Relaxed crystal structures

CaGa3N3 (P3m1), relaxed in r2SCAN:
{"group": "P3m1", "cell": {"a": 3.197, "c": 10.044}, "sites": [["Ca", "1a", 0, 0, 0], ["N", "1b", "1/3", "2/3", 0.1679], ["Ga", "1c", "2/3", "1/3", 0.2486], ["N", "1c", "2/3", "1/3", 0.4373], ["Ga", "1b", "1/3", "2/3", 0.5099], ["Ga", "1b", "1/3", "2/3", 0.7547], ["N", "1c", "2/3", "1/3", 0.8488]]}

CaGa4N4 (R-3m), relaxed in r2SCAN:
{"group": "R-3m", "cell": {"a": 3.192, "c": 38.073}, "sites": [["Ca", "3a", 0, 0, 0], ["N", "6c", 0, 0, 0.3754], ["Ga", "6c", 0, 0, 0.7315], ["N", "6c", 0, 0, 0.7806], ["Ga", "6c", 0, 0, 0.4677]]}

GaPN2 (I-42d), relaxed in r2SCAN:
{"group": "I-42d", "cell": {"a": 5.163, "c": 7.221}, "sites": [["P", "4a", 0, 0, 0], ["Ga", "4b", 0, 0, 0.5], ["N", "8d", 0.0805, 0.25, 0.125]]}
